Relaxed structures from a DFT study of interstitial H in amorphous In-Ga oxide (In:Ga = 2:1)

They can include metastable forms and reference structures, such as a clean host or a free molecule. Learned potentials proposed many of the starting structures, and made any amorphous part.

A periodic cell (Ga24HIn48O108, charge +1), relaxed in HSE06:
181
Lattice="13.1454 0 0 0 13.1454 0 0 0 13.1454" pbc="T T T"
Ga 4.784 2.737 0.012
In 7.573 0.889 0.13
Ga 10.78 2.611 0.174
O 11.834 5.951 0.329
O 4.682 6.577 0.377
O 9.601 8.149 0.538
O 3.331 11.756 0.495
O 11.23 10.743 0.639
In 12.085 12.699 0.632
O 5.889 12.813 0.74
O 7.1 5.352 0.841
O 2.334 8.673 0.787
O 8.947 12.679 0.803
O 3.763 1.289 0.947
O 1.475 5.684 0.882
O 7.183 9.837 0.936
O 0.653 0.897 1.013
O 9.066 2.218 0.989
O 6.343 2.402 0.998
In 9.158 10.63 1.037
In 7.694 7.447 1.118
O 3.843 3.979 1.26
In 13.033 4.474 1.434
In 5.426 11.033 1.622
Ga 12.534 9.777 1.701
O 0.981 10.889 1.779
In 10.808 6.844 1.871
In 2.337 13.023 1.875
O 11.49 3.028 1.952
In 7.927 3.749 2.022
In 5.276 5.542 2.117
O 12.763 7.931 2.071
In 5.338 1.103 2.466
O 4.403 9.475 2.452
O 11.459 0.043 2.582
In 9.271 0.658 2.59
O 9.27 5.439 2.598
Ga 2.934 3.7 2.831
O 6.572 7.238 2.807
In 2.367 9.544 2.775
In 12.917 1.66 2.888
O 1.147 3.354 2.884
O 9.3 11.278 3.025
O 4.084 12.536 3.122
O 6.241 4.079 3.229
O 12.145 5.53 3.172
O 9.917 8.018 3.329
O 7.139 0.747 3.399
O 11.868 10.171 3.439
O 9.008 2.708 3.621
O 1.414 0.455 3.744
O 3.702 5.196 3.667
Ga 0.225 6.894 3.688
O 6.253 11.052 3.71
O 3.953 2.351 3.765
In 10.569 4.074 3.771
O 1.844 7.887 3.885
Ga 10.95 11.761 3.948
In 5.74 8.864 4.01
H 5.141 6.518 4.342
In 8.526 6.808 4.364
O 1.6 10.646 4.544
O 12.043 2.603 4.605
Ga 10.892 8.937 4.611
Ga 4.665 11.58 4.62
O 9.675 0.174 4.653
In 8.127 10.844 4.659
O 1.214 5.655 4.828
O 4.726 7.206 4.867
O 7.628 8.739 4.916
Ga 0.841 12.248 4.94
In 5.22 3.78 4.982
Ga 2.883 6.502 5.042
In 8.009 1.548 5.124
O 12.428 7.815 5.106
In 3.055 1.271 5.349
O 4.352 9.914 5.281
O 12.202 12.476 5.251
In 0.358 3.893 5.409
O 9.816 5.257 5.413
O 10.191 10.548 5.394
O 7.096 5.772 5.46
In 1.019 9.043 5.745
In 11.143 1.08 5.943
O 4.229 12.711 6.006
O 6.863 3.037 6.073
O 9.89 7.955 6.053
O 1.864 2.812 6.3
O 4.176 5.235 6.319
O 1.658 13.075 6.425
In 11.292 6.497 6.497
O 2.493 7.739 6.483
O 4.47 2.353 6.564
O 9.556 2.41 6.626
Ga 5.767 6.3 6.609
O 7.431 10.748 6.609
In 8.289 4.416 6.776
O 12.29 4.753 6.831
O 7.326 0.561 6.932
O 12.657 9.94 7.026
In 8.324 8.912 7.119
In 3.97 9.121 7.176
O 5.814 8.01 7.271
In 10.933 11.102 7.286
O 12.376 1.93 7.393
Ga 3.094 12.052 7.433
O 2.145 10.402 7.484
In 3.253 3.896 7.646
O 10.296 13.041 7.608
Ga 6.051 2.028 7.68
In 6.431 12.004 7.838
O 6.591 5.257 7.934
Ga 8.926 1.203 7.991
In 1.018 1.315 8.01
In 11.297 3.516 8.233
O 4.58 11.076 8.19
O 9.548 4.725 8.463
Ga 0.635 10.028 8.505
O 9.556 10.12 8.471
O 11.206 6.968 8.555
O 7.624 2.431 8.689
O 8.183 7.551 8.722
O 2.553 0.029 8.848
O 5.442 0.641 8.945
O 2.19 5.339 8.95
O 4.837 3.249 8.983
O 2.127 2.72 9.062
Ga 9.53 6.423 9.212
O 3.891 8.513 9.223
In 6.136 7.747 9.32
O 0.677 8.352 9.258
O 10.124 1.957 9.405
Ga 5.939 4.603 9.513
O 7.682 12.2 9.543
O 12.968 11.224 9.581
In 2.398 7.223 9.725
O 12.501 4.021 9.862
Ga 12.253 7.596 9.921
In 3.745 1.632 10.027
Ga 1.179 4.157 9.951
O 6.358 9.666 9.988
Ga 9.018 10.978 10.008
O 0.101 1.024 10.24
O 5.253 6.189 10.265
In 4.346 10.386 10.287
Ga 6.435 0.185 10.495
In 11.23 0.588 10.454
In 8.602 2.976 10.532
In 1.35 12.421 10.495
O 7.286 4.491 10.738
O 10.495 11.858 10.731
O 11.131 8.732 10.869
O 2.388 10.655 10.896
O 9.89 6.41 11.013
O 13.08 6.441 11.092
O 7.788 1.161 11.293
O 5.254 12.075 11.28
In 11.958 10.497 11.475
O 2.544 0.674 11.605
O 1.879 3.676 11.588
In 11.566 4.991 11.579
O 8.8 9.893 11.567
O 5.056 1.463 11.703
O 2.6 7.047 11.793
Ga 9.554 8.09 11.776
O 10.035 3.606 11.923
O 4.727 4.167 11.993
In 6.763 9.543 12.008
In 6.247 5.674 12.115
O 7.417 7.529 12.147
In 0.822 1.913 12.18
O 4.704 9.409 12.29
O 0.194 11.922 12.266
O 11.315 0.996 12.527
Ga 4.265 13.091 12.628
In 2.987 5.1 12.701
O 12.588 3.375 12.788
O 13.136 9.248 12.818
In 1.775 10.471 12.899
Ga 3.747 8.037 12.973
In 0.524 7.269 13.062

A periodic cell (Ga24HIn48O108, charge +1), relaxed in r2SCAN:
181
Lattice="13.1454 0 0 0 13.1454 0 0 0 13.1454" pbc="T T T"
Ga 4.742 2.696 0.005
In 7.57 0.771 0.103
Ga 10.739 2.617 0.19
O 11.878 6.06 0.331
O 4.662 6.538 0.376
O 3.317 11.716 0.473
O 9.661 8.207 0.558
In 12.009 12.697 0.579
O 11.329 10.668 0.732
O 9.024 12.561 0.685
O 7.019 5.132 0.829
O 2.309 8.666 0.788
O 5.875 12.768 0.75
O 3.719 1.239 0.92
O 1.506 5.718 0.9
O 0.59 0.903 0.997
O 9.051 2.094 1.035
O 6.3 2.314 0.988
O 7.192 9.828 0.993
In 9.198 10.498 1.04
O 3.768 3.912 1.234
In 7.978 6.982 1.176
In 13.034 4.525 1.419
In 5.426 10.932 1.553
O 1.012 10.927 1.755
In 10.973 7.058 1.91
In 2.263 12.975 1.855
O 11.434 3.113 1.955
In 7.774 3.567 2.036
Ga 12.557 9.93 1.965
In 5.086 5.484 2.134
O 12.884 8.097 2.086
In 5.292 1.003 2.447
O 4.431 9.355 2.408
In 9.232 0.501 2.547
O 9.247 5.803 2.529
O 11.441 0.05 2.574
Ga 2.869 3.614 2.817
O 6.506 7.117 2.764
In 2.402 9.547 2.763
In 12.864 1.67 2.881
O 1.075 3.364 2.9
O 9.328 11.353 3.027
O 4.007 12.512 3.135
O 12.191 5.632 3.161
O 6.185 4.133 3.268
O 7.165 0.807 3.358
O 10.137 8.269 3.397
H 6.738 6.534 3.523
O 1.362 0.463 3.733
O 3.926 2.289 3.726
O 8.946 2.918 3.66
In 10.592 4.154 3.724
O 3.609 5.105 3.663
O 12.002 10.352 3.667
O 6.218 11.05 3.687
Ga 0.328 6.911 3.754
O 1.925 7.906 3.923
In 5.665 8.812 4.064
Ga 10.926 11.872 4.062
In 8.871 6.985 4.502
O 1.622 10.679 4.514
O 12.012 2.662 4.599
In 8.104 10.834 4.62
Ga 4.658 11.585 4.616
O 9.683 0.278 4.65
O 7.649 8.752 4.816
Ga 11.042 9.088 4.798
O 1.263 5.689 4.897
O 4.78 7.159 4.917
Ga 0.812 12.25 4.936
In 5.114 3.779 4.981
In 8.005 1.648 5.103
Ga 3.009 6.489 5.096
O 12.521 7.857 5.159
O 4.259 9.928 5.246
In 3.05 1.23 5.334
O 12.199 12.573 5.334
In 0.374 3.91 5.405
O 10.001 5.337 5.4
O 7.299 5.917 5.372
O 10.164 10.657 5.475
In 1.144 9.075 5.771
In 11.135 1.173 5.971
O 4.297 12.708 6.035
O 6.833 3.13 6.07
O 9.967 8.039 6.147
O 1.855 2.778 6.288
O 4.154 5.227 6.32
Ga 5.801 6.432 6.367
O 1.679 13.046 6.415
O 4.45 2.337 6.544
O 9.541 2.498 6.63
In 11.44 6.552 6.565
O 2.533 7.721 6.572
O 7.374 10.772 6.563
In 8.3 4.513 6.721
O 7.342 0.632 6.907
O 12.397 4.782 6.909
O 12.637 9.961 6.981
O 5.98 8.124 7.217
In 8.275 8.962 7.163
In 4.044 9.117 7.162
O 12.377 1.987 7.408
In 10.954 11.18 7.391
Ga 3.116 12.046 7.438
O 2.155 10.399 7.466
In 3.217 3.921 7.643
Ga 6.031 2.086 7.667
O 10.302 13.133 7.694
O 6.567 5.414 7.823
In 6.405 12.08 7.781
In 1.026 1.33 7.986
Ga 8.9 1.289 8.003
In 11.285 3.568 8.244
O 4.601 11.065 8.195
O 9.541 4.789 8.422
Ga 0.628 10.038 8.469
O 9.515 10.168 8.492
O 11.263 6.963 8.604
O 7.592 2.496 8.699
O 2.577 0.055 8.828
O 8.238 7.602 8.793
O 5.431 0.674 8.918
O 4.852 3.292 8.939
O 2.16 5.355 8.946
O 2.108 2.751 9.069
Ga 9.567 6.451 9.234
O 0.703 8.368 9.223
O 3.971 8.508 9.207
In 6.159 7.712 9.27
O 10.096 2.043 9.427
Ga 5.965 4.67 9.392
O 12.917 11.275 9.48
O 7.634 12.198 9.538
In 2.442 7.243 9.688
O 12.458 3.981 9.914
In 3.731 1.677 10.023
Ga 1.131 4.201 9.961
Ga 12.323 7.602 9.962
O 6.412 9.597 10.085
Ga 8.943 10.964 10.054
O 0.084 1.023 10.185
O 5.21 6.184 10.239
In 4.413 10.374 10.301
In 11.2 0.578 10.363
Ga 6.405 0.203 10.479
In 1.35 12.434 10.45
In 8.57 3.013 10.571
O 7.299 4.583 10.648
O 10.454 11.855 10.742
O 11.108 8.724 10.811
O 2.419 10.678 10.813
O 9.904 6.389 11.048
O 13.143 6.378 11.062
O 7.78 1.167 11.279
O 5.227 12.094 11.267
In 11.976 10.497 11.384
O 2.518 0.682 11.596
O 1.835 3.664 11.585
In 11.552 5.007 11.61
O 8.811 9.86 11.619
O 5.05 1.451 11.688
O 2.634 7.059 11.773
Ga 9.603 8.087 11.786
O 9.95 3.67 12.023
O 4.694 4.12 11.972
In 6.195 5.63 12.094
In 6.793 9.374 12.117
In 0.746 1.901 12.156
O 0.17 11.949 12.223
O 7.48 7.386 12.277
O 0.155 9.202 12.383
O 4.712 9.427 12.37
O 11.322 1.044 12.468
Ga 4.212 13.072 12.6
In 2.959 5.086 12.662
O 12.548 3.407 12.807
In 1.77 10.457 12.824
In 0.586 7.313 13.026
Ga 3.748 8.03 13.004

A periodic cell (Ga24HIn48O108, charge +1), relaxed in HSE06:
181
Lattice="13.1454 0 0 0 13.1454 0 0 0 13.1454" pbc="T T T"
Ga 4.726 2.693 0.008
In 7.54 0.778 0.118
Ga 10.723 2.612 0.211
O 11.865 6.054 0.327
O 4.638 6.517 0.372
O 9.648 8.201 0.55
O 3.299 11.735 0.482
In 12.051 12.691 0.596
O 11.315 10.687 0.749
O 8.951 12.551 0.711
O 7.012 5.096 0.84
O 2.327 8.667 0.778
O 5.851 12.773 0.764
O 3.713 1.244 0.93
O 1.478 5.721 0.864
O 0.602 0.906 0.993
O 6.278 2.307 0.994
O 7.2 9.866 0.966
O 9.031 2.091 1.063
In 9.198 10.508 1.057
O 3.756 3.912 1.236
In 7.977 6.939 1.168
In 13.024 4.529 1.41
In 5.464 10.941 1.576
O 1.011 10.911 1.76
In 10.967 7.064 1.902
In 2.273 12.988 1.861
O 11.429 3.119 1.962
Ga 12.551 9.926 1.956
In 7.735 3.535 2.066
In 5.071 5.478 2.129
O 12.864 8.096 2.089
O 4.423 9.419 2.449
In 9.224 0.478 2.534
In 5.28 1.008 2.455
O 9.248 5.843 2.524
O 11.445 0.059 2.562
O 6.485 7.112 2.737
In 2.387 9.536 2.749
O 1.073 3.361 2.849
Ga 2.863 3.622 2.821
In 12.868 1.681 2.876
O 9.322 11.355 3.041
O 12.184 5.638 3.149
O 4.006 12.547 3.161
O 7.17 0.871 3.339
O 6.152 4.137 3.275
O 10.14 8.271 3.395
H 6.722 6.546 3.501
O 3.591 5.121 3.649
O 1.353 0.463 3.715
O 3.913 2.301 3.742
O 8.925 2.997 3.693
In 10.603 4.162 3.725
O 11.998 10.358 3.658
O 6.229 11.081 3.7
Ga 0.31 6.912 3.76
O 1.903 7.909 3.912
In 5.645 8.805 4.072
Ga 10.933 11.883 4.05
In 8.866 6.995 4.487
O 1.62 10.679 4.515
O 9.701 0.321 4.616
O 12.037 2.681 4.601
In 8.105 10.797 4.62
Ga 4.657 11.589 4.617
O 7.627 8.744 4.774
Ga 11.043 9.094 4.779
O 1.251 5.684 4.894
O 4.775 7.152 4.915
Ga 0.82 12.26 4.929
In 5.119 3.771 4.991
In 8.024 1.658 5.095
Ga 3.001 6.489 5.082
O 12.513 7.864 5.172
In 3.063 1.236 5.345
O 4.296 9.939 5.275
O 12.205 12.589 5.31
In 0.374 3.92 5.447
O 10.005 5.359 5.384
O 7.308 5.927 5.37
O 10.17 10.662 5.46
In 1.138 9.085 5.762
In 11.152 1.183 5.959
O 4.285 12.708 6.037
O 6.848 3.12 6.069
O 9.952 8.049 6.133
O 1.865 2.791 6.3
O 4.156 5.212 6.309
Ga 5.804 6.426 6.361
O 1.686 13.066 6.404
O 4.463 2.337 6.545
O 2.528 7.74 6.544
O 9.556 2.498 6.628
In 11.418 6.555 6.558
O 7.407 10.747 6.574
In 8.307 4.52 6.693
O 7.341 0.619 6.894
O 12.368 4.787 6.91
O 12.65 9.996 6.987
O 5.954 8.104 7.224
In 8.308 8.961 7.187
In 4.036 9.115 7.169
O 12.387 1.983 7.416
In 10.946 11.185 7.362
Ga 3.128 12.048 7.445
O 2.166 10.407 7.467
O 10.289 13.126 7.62
Ga 6.051 2.067 7.662
In 3.241 3.917 7.652
O 6.576 5.387 7.803
In 6.429 12.059 7.78
In 1.042 1.341 7.975
Ga 8.918 1.279 7.982
In 11.284 3.559 8.25
O 4.616 11.069 8.202
O 9.551 4.796 8.392
Ga 0.642 10.043 8.467
O 9.544 10.174 8.491
O 11.246 6.985 8.586
O 7.609 2.452 8.704
O 2.563 0.058 8.824
O 8.227 7.591 8.779
O 5.441 0.664 8.921
O 4.866 3.284 8.936
O 2.166 5.35 8.945
O 2.126 2.744 9.071
Ga 9.563 6.447 9.226
O 0.703 8.366 9.216
O 3.951 8.503 9.205
In 6.148 7.713 9.264
O 10.107 2.01 9.432
Ga 5.994 4.658 9.38
O 12.97 11.271 9.509
O 7.635 12.166 9.542
In 2.43 7.239 9.681
O 12.461 4.004 9.901
Ga 12.317 7.599 9.941
In 3.752 1.663 10.017
Ga 1.138 4.19 9.952
O 6.391 9.57 10.103
Ga 8.971 10.962 10.056
O 0.079 1.03 10.247
O 5.256 6.17 10.23
In 4.417 10.367 10.313
In 11.205 0.601 10.448
Ga 6.41 0.175 10.477
In 1.365 12.448 10.47
In 8.567 2.967 10.577
O 7.294 4.528 10.662
O 10.484 11.854 10.729
O 11.142 8.741 10.81
O 2.441 10.701 10.843
O 9.915 6.41 11.036
O 13.113 6.39 11.063
O 7.765 1.142 11.298
O 5.219 12.096 11.269
In 12.015 10.507 11.367
O 2.53 0.698 11.59
O 1.819 3.684 11.588
In 11.553 4.994 11.614
O 8.807 9.829 11.586
O 5.04 1.451 11.696
O 2.63 7.05 11.755
Ga 9.655 8.105 11.788
O 9.961 3.642 12.006
O 4.677 4.12 11.983
In 6.194 5.596 12.098
In 6.8 9.336 12.12
In 0.78 1.918 12.172
O 0.179 11.946 12.235
O 7.435 7.352 12.316
O 0.152 9.215 12.426
O 4.724 9.403 12.365
O 11.262 1.013 12.529
Ga 4.212 13.071 12.607
In 2.952 5.089 12.667
O 12.54 3.387 12.812
In 1.779 10.458 12.837
In 0.571 7.313 13.008
Ga 3.746 8.015 12.98

A periodic cell (Ga24HIn48O108, charge -1), relaxed in r2SCAN:
181
Lattice="13.1454 0 0 0 13.1454 0 0 0 13.1454" pbc="T T T"
Ga 4.888 2.688 0.003
Ga 10.818 2.644 0.118
O 11.879 5.987 0.359
O 4.728 6.597 0.438
O 9.6 8.166 0.546
O 3.334 11.741 0.469
In 11.91 12.735 0.578
O 11.269 10.7 0.668
O 7.144 5.374 0.829
O 2.344 8.653 0.808
O 9.313 12.693 0.768
O 6.449 2.162 0.929
O 9.136 2.179 0.923
O 1.544 5.658 0.942
O 0.621 0.874 1.019
O 3.868 1.146 0.964
O 7.212 9.809 1.03
In 9.194 10.595 1.035
In 7.614 7.583 1.062
O 3.888 3.879 1.241
H 6.056 12.635 1.286
In 13.055 4.486 1.475
In 5.437 11.063 1.7
Ga 12.568 9.78 1.752
O 1.025 10.886 1.803
O 11.508 3.018 1.945
In 7.979 3.715 1.929
In 10.803 6.857 1.882
In 2.314 12.983 1.902
O 12.799 7.932 2.114
In 5.351 5.58 2.213
O 4.444 9.411 2.39
O 11.483 0.018 2.623
In 9.303 0.652 2.612
In 5.373 1.166 2.555
O 9.316 5.384 2.601
Ga 2.966 3.697 2.821
O 6.654 7.218 2.836
In 2.415 9.548 2.818
In 12.922 1.643 2.881
O 1.174 3.351 2.94
O 9.27 11.309 3.029
O 6.246 3.901 3.118
O 12.176 5.521 3.218
O 4.054 12.537 3.179
O 7.168 0.646 3.445
O 9.916 8.015 3.361
O 11.855 10.167 3.471
O 9.028 2.655 3.578
O 3.771 5.168 3.651
Ga 0.27 6.893 3.72
O 1.404 0.456 3.769
O 3.969 2.344 3.777
In 10.574 4.059 3.803
O 6.219 10.986 3.784
O 1.877 7.907 3.936
Ga 10.938 11.755 3.99
In 5.672 8.763 4.054
In 8.489 6.776 4.336
O 1.552 10.64 4.548
O 12.051 2.592 4.608
O 9.712 0.148 4.707
Ga 10.889 8.921 4.663
In 8.109 10.812 4.67
Ga 4.664 11.582 4.667
O 1.3 5.66 4.816
O 7.606 8.705 4.949
In 5.258 3.884 4.965
Ga 0.833 12.244 4.957
In 8.035 1.539 5.136
Ga 2.981 6.508 5.111
O 4.708 7.257 5.067
O 12.428 7.794 5.122
O 4.194 9.92 5.218
O 12.2 12.444 5.326
In 3.084 1.268 5.365
In 0.402 3.901 5.354
O 9.791 5.245 5.439
O 7.058 5.68 5.396
O 10.181 10.55 5.42
In 1.031 9.028 5.782
In 11.175 1.079 5.975
O 6.848 3.018 6.019
O 9.877 7.967 6.106
O 4.287 12.729 6.053
O 1.855 2.783 6.313
O 4.123 5.216 6.329
O 1.682 13.053 6.427
Ga 5.734 6.421 6.473
In 11.273 6.491 6.518
O 4.474 2.352 6.592
O 9.591 2.404 6.6
O 2.435 7.701 6.595
O 7.41 10.776 6.617
In 8.227 4.404 6.841
O 12.331 4.765 6.802
O 7.412 0.576 6.968
O 12.626 9.871 7.046
In 4.005 9.059 7.121
In 8.241 8.902 7.152
O 5.952 8.097 7.325
In 10.946 11.091 7.332
O 12.393 1.959 7.396
Ga 3.097 12.013 7.426
O 2.116 10.387 7.494
Ga 6.061 2.067 7.695
In 3.267 3.882 7.666
O 10.404 13.068 7.813
O 6.523 5.361 7.873
In 6.409 12.039 7.859
In 1.041 1.318 8.005
Ga 8.924 1.264 8.01
O 4.571 11.019 8.123
In 11.333 3.561 8.229
O 7.661 2.659 8.549
O 9.571 4.758 8.474
Ga 0.616 10.013 8.523
O 9.535 10.119 8.492
O 11.236 6.932 8.597
O 8.211 7.596 8.838
O 2.561 13.134 8.847
O 5.543 0.662 8.932
O 4.876 3.268 9.003
O 2.201 5.316 8.978
O 2.175 2.689 9.094
O 3.902 8.49 9.198
Ga 9.538 6.435 9.258
O 0.69 8.348 9.287
O 10.113 2.047 9.382
In 6.162 7.815 9.418
Ga 5.923 4.691 9.471
O 12.856 11.232 9.524
O 7.714 12.234 9.514
In 2.416 7.202 9.748
O 12.536 4.002 9.887
In 3.813 1.51 9.955
Ga 1.222 4.125 9.993
Ga 12.273 7.603 9.953
O 6.333 9.787 9.996
Ga 9.004 10.994 10.027
O 0.094 0.993 10.089
In 11.23 0.508 10.176
In 4.236 10.346 10.239
O 5.188 6.234 10.279
In 8.601 3.11 10.483
In 1.29 12.38 10.462
O 7.348 4.699 10.631
Ga 6.439 -0.001 10.663
O 2.227 10.541 10.845
O 10.458 11.883 10.806
O 11.112 8.713 10.869
O 4.641 12.278 10.913
O 9.885 6.408 11.063
O 13.133 6.447 11.11
O 7.719 1.36 11.157
In 11.918 10.472 11.511
O 2.378 0.7 11.603
O 1.876 3.653 11.643
In 11.585 5.041 11.589
O 8.854 9.913 11.596
O 4.981 1.437 11.732
O 2.649 7.035 11.832
Ga 9.466 8.099 11.768
O 10.023 3.685 11.932
O 4.837 4.166 12.02
In 6.766 9.958 12.036
In 0.662 1.889 12.149
In 6.278 5.744 12.107
O 7.38 7.669 12.088
O 6.903 12.13 12.241
O 4.699 9.456 12.273
O 0.147 11.921 12.268
O 11.482 1.098 12.358
Ga 3.938 13.129 12.466
In 3.051 5.06 12.725
O 12.584 3.46 12.797
O 13.135 9.221 12.834
In 1.75 10.447 12.899
Ga 3.802 8.063 13.009
In 7.809 0.732 13.084
In 0.596 7.26 13.105

A periodic cell (Ga24HIn48O108, charge -1), relaxed in HSE06:
181
Lattice="13.1454 0 0 0 13.1454 0 0 0 13.1454" pbc="T T T"
Ga 4.875 2.7 0.01
Ga 10.805 2.645 0.139
O 11.866 5.959 0.358
O 4.708 6.593 0.441
O 9.603 8.136 0.545
O 3.293 11.758 0.468
In 12.026 12.721 0.622
O 11.242 10.734 0.659
O 7.136 5.389 0.837
O 2.349 8.661 0.79
O 6.421 2.162 0.948
O 9.105 2.23 0.921
O 1.52 5.665 0.905
O 9.174 12.723 0.851
O 0.653 0.885 1.02
O 3.869 1.137 0.98
O 7.23 9.814 1.022
In 7.623 7.588 1.059
In 9.178 10.646 1.064
O 3.862 3.868 1.227
H 5.996 12.606 1.237
In 13.055 4.484 1.467
Ga 12.542 9.766 1.729
In 5.466 11.037 1.733
O 0.996 10.869 1.798
O 11.512 3.018 1.949
In 7.965 3.744 1.95
In 10.797 6.841 1.877
In 2.342 12.998 1.912
O 12.775 7.922 2.107
In 5.343 5.617 2.222
O 4.422 9.443 2.444
O 11.489 0.036 2.603
In 9.311 0.72 2.606
In 5.36 1.15 2.562
O 9.317 5.386 2.606
Ga 2.97 3.691 2.816
O 6.646 7.249 2.819
In 2.386 9.539 2.795
In 12.935 1.656 2.887
O 1.178 3.348 2.9
O 6.239 3.956 3.124
O 9.277 11.256 3.058
O 12.177 5.518 3.207
O 4.065 12.543 3.195
O 7.159 0.689 3.438
O 9.926 7.992 3.366
O 11.847 10.167 3.452
O 9.025 2.686 3.583
O 3.761 5.166 3.633
Ga 0.256 6.892 3.72
O 1.41 0.456 3.755
O 3.971 2.344 3.788
In 10.581 4.069 3.801
O 6.227 10.985 3.802
O 1.857 7.91 3.921
Ga 10.932 11.761 3.972
In 5.664 8.754 4.082
In 8.501 6.78 4.342
O 1.567 10.644 4.548
O 12.071 2.612 4.608
Ga 10.894 8.925 4.646
O 9.722 0.181 4.655
In 8.112 10.775 4.679
Ga 4.658 11.571 4.673
O 1.294 5.657 4.814
In 5.257 3.873 4.959
O 4.713 7.22 5.039
O 7.599 8.691 4.962
Ga 0.842 12.252 4.95
In 8.035 1.541 5.129
Ga 2.976 6.509 5.097
O 12.429 7.8 5.127
O 4.239 9.916 5.266
O 12.207 12.466 5.277
In 3.091 1.275 5.383
In 0.403 3.911 5.389
O 9.806 5.25 5.434
O 7.089 5.699 5.41
O 10.191 10.548 5.413
In 1.03 9.039 5.77
In 11.179 1.08 5.957
O 6.855 3.022 6.008
O 4.262 12.722 6.049
O 9.886 7.97 6.099
O 1.865 2.794 6.321
O 4.131 5.194 6.316
O 1.677 13.071 6.426
Ga 5.734 6.405 6.468
In 11.269 6.492 6.515
O 4.487 2.347 6.594
O 9.59 2.404 6.581
O 2.438 7.721 6.565
O 7.431 10.759 6.63
In 8.236 4.401 6.824
O 12.32 4.769 6.811
O 7.392 0.572 6.95
O 12.641 9.913 7.038
In 8.269 8.895 7.153
In 3.991 9.066 7.15
O 5.909 8.069 7.33
In 10.932 11.093 7.31
O 12.397 1.953 7.395
Ga 3.094 12.016 7.434
O 2.121 10.392 7.502
Ga 6.077 2.051 7.689
In 3.292 3.873 7.67
O 10.354 13.055 7.668
O 6.529 5.33 7.86
In 6.416 12.028 7.851
Ga 8.943 1.241 7.974
In 1.037 1.324 8.015
O 4.573 11.033 8.139
In 11.339 3.549 8.232
O 7.682 2.623 8.542
O 9.582 4.751 8.452
Ga 0.618 10.011 8.521
O 9.555 10.114 8.485
O 11.225 6.945 8.585
O 8.202 7.577 8.807
O 2.541 13.14 8.849
O 5.551 0.654 8.933
O 4.886 3.262 9.005
O 2.218 5.317 8.977
O 2.187 2.682 9.091
Ga 9.538 6.427 9.244
O 3.879 8.495 9.214
O 0.679 8.34 9.274
O 10.123 2.001 9.373
In 6.16 7.818 9.405
Ga 5.944 4.682 9.467
O 7.711 12.204 9.502
O 12.895 11.213 9.558
In 2.398 7.204 9.745
O 12.549 4.018 9.872
Ga 12.257 7.606 9.948
In 3.834 1.495 9.952
Ga 1.235 4.122 9.979
O 6.312 9.766 10.011
Ga 9.018 10.988 10.015
O 0.082 1.008 10.16
O 5.239 6.231 10.277
In 4.24 10.348 10.259
In 11.219 0.577 10.357
In 8.599 3.072 10.469
In 1.292 12.387 10.474
O 7.349 4.652 10.647
Ga 6.455 13.116 10.657
O 10.477 11.886 10.768
O 11.12 8.722 10.88
O 2.246 10.563 10.873
O 4.649 12.285 10.919
O 9.898 6.412 11.043
O 13.105 6.459 11.117
O 7.716 1.341 11.167
In 11.916 10.481 11.507
O 2.388 0.703 11.598
O 1.88 3.68 11.637
In 11.592 5.026 11.586
O 8.848 9.897 11.565
O 4.96 1.448 11.746
O 2.65 7.033 11.815
Ga 9.473 8.094 11.775
O 10.061 3.638 11.88
O 4.838 4.184 12.037
In 6.777 9.957 12.034
In 6.293 5.734 12.108
O 7.386 7.658 12.103
In 0.73 1.92 12.167
O 6.915 12.12 12.23
O 4.715 9.454 12.286
O 0.151 11.91 12.27
O 11.416 1.055 12.454
Ga 3.938 13.127 12.471
In 3.057 5.075 12.729
O 12.588 3.428 12.799
O 13.117 9.224 12.857
In 1.743 10.447 12.906
Ga 3.798 8.059 12.986
In 7.753 0.756 13.101
In 0.57 7.26 13.097
